Relaxed surfaces of CdIO3F (P212121)

Miller indices refer to the conventional cell with roughly a = 5.5 Å, b = 5.7 Å, c = 10.9 Å. A slab's termination, or an adsorbate's site, needn't be the most stable one. Unless it was free, the lattice is the bulk crystal's, which may come from another functional.

A (110) slab (12 Cd, 12 F, 12 I and 36 O atoms), relaxed in r2SCAN:
72
Lattice="8.0412 0 0 0 11.063 0 0 0 26.6367" pbc="T T F"
O 0.03 5.155 7.203
F 5.664 8.429 7.589
F 1.539 8.047 7.761
I 3.873 6.821 8.046
Cd 7.47 7.198 8.029
O 2.971 5.271 8.377
O 5.452 5.962 8.424
I 0.534 4.308 8.719
O 6.542 0.289 8.96
O 3.227 2.327 8.983
O 7.036 3.375 9.121
Cd 4.813 3.911 9.26
Cd 1.82 9.437 9.484
O 3.583 7.746 9.59
O 7.664 8.868 9.564
O 0.297 5.794 9.742
I 6.108 9.848 9.828
O 3.674 10.778 9.922
O 1.256 0.6 9.978
I 2.899 1.296 10.441
Cd 7.351 1.627 10.733
F 5.215 2.363 10.977
F 1.119 3.143 11.008
O 4.331 4.987 11.215
O 6.538 10.542 11.47
F 1.853 8.667 11.58
F 5.748 7.853 11.692
Cd 3.624 7.114 11.872
I 0.011 6.777 12.102
O 7.232 5.211 12.512
O 1.659 6.079 12.502
I 4.839 4.23 12.812
O 2.724 0.218 12.924
O 7.472 2.191 12.986
O 3.305 3.269 13.149
Cd 1.089 3.878 13.187
O 3.872 8.801 13.488
Cd 6.087 9.409 13.45
O 4.453 5.75 13.713
O 7.745 7.723 13.651
I 2.337 9.762 13.825
O 5.518 0.547 14.134
O 7.985 10.742 14.125
I 7.166 1.245 14.534
Cd 3.553 1.582 14.765
F 1.428 2.321 14.945
F 5.323 3.136 15.057
O 0.639 5.011 15.166
O 2.846 10.518 15.422
F 6.057 8.675 15.629
F 1.961 7.894 15.66
Cd 7.867 7.159 15.903
I 4.277 6.828 16.196
O 3.503 5.247 16.715
O 5.92 6.132 16.659
I 1.068 4.316 16.809
O 6.879 0.262 16.895
O 3.593 2.214 17.046
O 7.553 3.337 17.073
Cd 5.357 3.906 17.153
Cd 2.363 9.443 17.377
O 0.14 8.906 17.516
O 0.634 5.821 17.676
O 3.949 7.859 17.654
I 6.642 9.84 17.918
O 1.725 0.431 18.213
O 4.205 10.802 18.26
I 3.303 1.29 18.591
Cd 7.748 1.667 18.608
F 5.637 2.515 18.876
F 1.513 2.898 19.048
O 7.146 10.686 19.434

A (012) slab (12 Cd, 12 F, 12 I and 36 O atoms), relaxed in r2SCAN:
72
Lattice="5.5031 0 0 0 16.1214 0 0 0 26.0236" pbc="T T F"
O 0.892 0.207 7.223
F 1.088 4.336 7.401
O 3.546 7.248 7.702
Cd 0.229 2.344 7.896
Cd 5.222 5.893 8.081
O 1.689 9.207 8.14
F 1.263 13.345 8.065
O 4.112 3.845 8.236
I 0.11 15.343 8.526
I 5.39 11.208 8.64
O 4.072 12.437 8.612
O 4.693 0.741 9.094
I 2.639 8.033 9.085
O 2.034 2.296 9.173
O 1.336 6.726 9.358
O 4.525 9.855 9.495
I 2.86 3.878 9.596
O 1.403 15.325 9.819
Cd 2.499 13.177 10.047
F 4.213 5.907 10.148
O 0.81 11.637 10.163
Cd 3.01 0.707 10.598
F 4.052 14.715 10.607
O 3.809 3.055 10.896
O 1.069 4.277 11.271
F 1.374 8.705 11.425
Cd 0.342 6.592 11.543
O 3.489 11.76 11.725
Cd 5.273 10.277 11.779
F 1.44 1.285 12.087
O 4.277 8.176 12.136
O 1.757 13.626 12.331
I 0.178 3.46 12.64
O 4.05 0.533 12.693
I 5.392 15.391 12.78
O 2.157 6.546 12.92
O 4.909 5.053 13.104
I 2.64 12.33 13.244
O 1.299 11.067 13.33
I 2.93 8.14 13.384
O 4.508 14.095 13.693
O 1.526 3.423 13.888
F 4.192 10.314 13.937
Cd 2.522 1.322 14.245
O 0.737 15.961 14.299
Cd 3.094 5.008 14.48
F 4.126 2.895 14.598
O 3.821 7.322 14.753
O 1.058 8.545 15.128
Cd 0.258 10.892 15.426
F 1.301 13.006 15.417
F 1.462 5.692 15.875
O 3.561 16.084 15.861
Cd 5.251 14.544 15.976
O 4.154 12.396 16.205
I 0.108 7.722 16.428
O 1.774 1.745 16.529
O 4.087 4.873 16.666
I 5.391 3.567 16.939
O 4.786 9.304 16.85
O 1.941 10.859 16.93
I 2.639 0.391 17.384
O 1.32 15.284 17.411
I 2.861 12.378 17.497
O 1.36 7.754 17.788
O 4.441 2.392 17.884
Cd 2.471 5.706 17.942
F 4.014 14.376 17.958
Cd 2.98 9.256 18.128
O 0.794 4.352 18.321
F 3.839 7.264 18.622
O 3.644 11.392 18.8

A (011) slab (8 Cd, 8 F, 8 I and 24 O atoms), relaxed in r2SCAN:
48
Lattice="5.5031 0 0 0 12.5207 0 0 0 24.4006" pbc="T T F"
I 5.381 5.129 7.282
F 1.242 7.267 7.35
O 0.88 10.373 7.488
O 4.597 3.532 7.558
O 4.019 6.274 7.57
I 0.123 9.038 8.449
Cd 0.26 12.195 8.813
O 0.769 5.063 8.881
F 1.25 1.63 9.114
Cd 2.499 6.515 9.224
O 4.147 1.02 9.516
O 4.743 10.294 9.491
O 1.448 8.614 9.638
Cd 5.236 3.13 9.829
O 2.099 11.711 9.963
F 4.079 7.778 10.22
O 3.485 4.595 10.294
I 2.9 0.61 10.806
Cd 3.039 9.803 10.894
O 1.777 6.178 11.504
O 1.295 3.422 11.581
O 3.886 11.967 11.801
F 4.22 2.483 11.904
I 2.641 4.638 11.917
I 5.393 7.718 12.484
F 1.469 9.872 12.496
O 1.134 0.388 12.6
O 4.047 8.933 12.819
O 4.529 6.177 12.897
Cd 0.287 2.552 13.506
I 0.148 11.745 13.594
O 0.734 7.76 14.107
F 1.328 4.577 14.181
O 4.85 0.644 14.437
Cd 2.485 9.226 14.572
O 4.2 3.742 14.762
O 1.992 2.061 14.91
O 1.395 11.335 14.884
Cd 5.251 5.84 15.177
F 4.001 10.725 15.287
O 3.521 7.293 15.52
Cd 3.011 0.16 15.588
I 2.875 3.318 15.952
O 1.268 6.081 16.83
O 1.845 8.824 16.842
O 3.632 1.983 16.913
F 3.994 5.088 17.05
I 2.63 7.226 17.118

A (010) slab (8 Cd, 8 F, 8 I and 24 O atoms), relaxed in r2SCAN:
48
Lattice="5.5031 0 0 0 11.063 0 0 0 27.8307" pbc="T T F"
O 0.707 6.084 7.368
I 0.073 4.394 7.683
O 1.552 3.559 8.271
F 4.376 2.554 8.473
O 4.757 5.007 9.203
Cd 0.295 7.067 9.359
Cd 3.006 3.849 10.005
O 4.535 10.727 10.032
O 2.091 5.996 10.171
I 5.375 1.2 10.402
F 1.285 8.576 10.59
O 4.199 7.715 10.753
O 4.027 2.15 11.216
F 1.419 3.106 11.385
I 2.883 6.774 11.629
O 0.687 0.518 11.907
O 3.771 5.228 11.98
Cd 5.236 9.428 11.984
Cd 2.482 1.589 12.879
O 3.422 10.468 12.957
O 1 5.813 13.072
I 0.133 4.242 13.38
F 4.17 7.879 13.552
O 1.258 8.837 13.635
O 1.493 3.305 14.196
F 4.085 2.347 14.279
I 2.618 9.774 14.45
O 1.752 0.281 14.759
O 4.833 4.937 14.873
Cd 0.27 7.121 14.952
Cd 3.019 3.897 15.847
O 2.065 6.05 15.924
O 4.484 10.759 15.851
I 5.372 1.242 16.202
F 1.333 8.638 16.446
O 4.228 7.682 16.615
O 4.055 2.183 17.078
F 1.467 3.044 17.241
I 2.879 6.731 17.429
O 0.66 0.464 17.66
O 3.72 5.195 17.799
Cd 5.249 9.38 17.826
Cd 2.456 1.536 18.472
O 3.498 10.538 18.628
F 3.879 8.086 19.357
O 1.199 9.091 19.559
I 2.678 9.925 20.148
O 2.044 0.553 20.462

A (001) slab (4 Cd, 4 F, 4 I and 12 O atoms), relaxed in r2SCAN with the first 10 atoms held:
24
Lattice="5.5031 0 0 0 5.8632 0 0 0 24.6472" pbc="T T F"
O 4.826 0.905 10.126
I 0.147 5.303 10.826
Cd 3.011 1.898 11.167
O 1.475 0.272 11.765
F 1.418 3.335 11.926
F 4.085 0.404 12.722
O 4.028 3.204 12.883
Cd 2.492 4.83 13.48
I 5.356 2.371 13.821
O 0.677 3.837 14.521
O 4.409 2.589 7.274
F 4.287 5.335 7.483
Cd 0.213 1.029 8.068
I 3.106 3.491 8.146
O 2.109 2.022 8.729
O 1.072 5.032 9.292
O 3.812 3.692 9.812
O 1.691 0.76 14.835
O 4.431 2.101 15.355
O 3.394 4.953 15.919
I 2.397 0.559 16.501
Cd 5.29 3.96 16.579
F 1.216 2.403 17.165
O 1.094 5.521 17.373

A (110) slab (20 Cd, 20 F, 20 I and 60 O atoms), relaxed in r2SCAN with the first 48 atoms held:
120
Lattice="8.0412 0 0 0 11.063 0 0 0 34.6618" pbc="T T F"
O 3.854 8.856 13.433
Cd 6.091 9.454 13.425
O 7.74 7.738 13.577
O 4.456 5.807 13.653
I 2.339 9.794 13.83
O 5.544 0.568 14.196
O 7.998 10.787 14.163
I 7.177 1.269 14.598
Cd 3.578 1.609 14.84
F 1.44 2.368 15.018
F 5.402 3.164 15.079
O 0.567 4.963 15.215
O 2.843 10.495 15.434
F 1.97 7.899 15.632
F 6.049 8.695 15.57
Cd 7.873 7.141 15.81
I 4.275 6.8 16.052
O 3.453 5.256 16.486
O 5.907 6.1 16.454
I 1.071 4.263 16.819
O 6.995 0.276 16.996
O 3.712 2.207 17.072
O 7.597 3.325 17.217
Cd 5.36 3.922 17.225
O 0.088 8.856 17.445
Cd 2.325 9.454 17.437
O 3.974 7.738 17.589
O 0.69 5.807 17.666
I 6.614 9.794 17.843
O 1.778 0.568 18.208
O 4.232 10.787 18.176
I 3.411 1.269 18.61
Cd 7.853 1.609 18.852
F 5.715 2.368 19.03
F 1.636 3.164 19.092
O 4.842 4.963 19.228
O 7.118 10.495 19.447
F 6.246 7.899 19.644
F 2.283 8.695 19.583
Cd 4.107 7.141 19.822
I 0.508 6.8 20.064
O 7.728 5.256 20.498
O 2.141 6.1 20.466
I 5.347 4.263 20.831
O 3.229 0.276 21.008
O 7.987 2.207 21.085
O 3.831 3.325 21.229
Cd 1.594 3.922 21.237
O 0.037 5.133 7.191
F 5.668 8.413 7.571
F 1.536 8.05 7.745
I 3.888 6.811 8.03
Cd 7.478 7.194 8.02
O 2.985 5.262 8.365
O 5.466 5.955 8.418
I 0.542 4.294 8.709
O 6.55 0.309 8.961
O 3.235 2.322 8.998
O 7.045 3.367 9.129
Cd 4.824 3.902 9.26
O 7.666 8.881 9.544
Cd 1.824 9.443 9.468
O 3.59 7.747 9.565
O 0.311 5.787 9.723
I 6.114 9.863 9.818
O 3.674 10.779 9.944
O 1.258 0.605 9.999
I 2.901 1.298 10.461
Cd 7.36 1.637 10.776
F 5.224 2.37 11.006
F 1.127 3.146 11.026
O 4.319 4.971 11.205
F 1.832 8.647 11.544
O 6.547 10.559 11.463
F 5.739 7.882 11.652
Cd 3.617 7.131 11.839
I 0.014 6.771 12.05
O 7.228 5.215 12.489
O 1.654 6.073 12.488
I 4.841 4.246 12.812
O 2.725 0.276 12.966
O 7.483 2.208 13.039
O 3.313 3.299 13.202
Cd 1.084 3.888 13.205
O 4.373 8.831 21.459
Cd 6.601 9.419 21.457
O 0.203 7.74 21.622
O 4.96 5.807 21.696
I 2.844 9.778 21.85
O 6.031 0.542 22.174
O 0.458 10.746 22.172
I 7.672 1.239 22.612
Cd 4.068 1.6 22.823
F 1.946 2.351 23.01
F 5.853 3.115 23.118
O 1.138 5.027 23.199
O 3.366 10.503 23.456
F 6.558 8.677 23.635
F 2.461 7.901 23.656
Cd 0.325 7.168 23.886
I 4.785 6.83 24.2
O 4.011 5.247 24.718
O 6.427 6.136 24.662
I 1.571 4.332 24.843
O 7.375 0.255 24.939
O 4.095 2.215 25.096
O 0.019 3.35 25.117
Cd 5.862 3.911 25.194
Cd 2.861 9.433 25.402
O 0.64 8.898 25.533
O 1.136 5.841 25.7
O 4.451 7.854 25.664
I 7.143 9.825 25.952
O 2.219 0.423 26.244
O 4.701 10.794 26.297
I 3.798 1.28 26.632
Cd 0.208 1.662 26.642
F 6.149 2.519 26.917
F 2.017 2.882 27.091
O 7.648 10.665 27.47
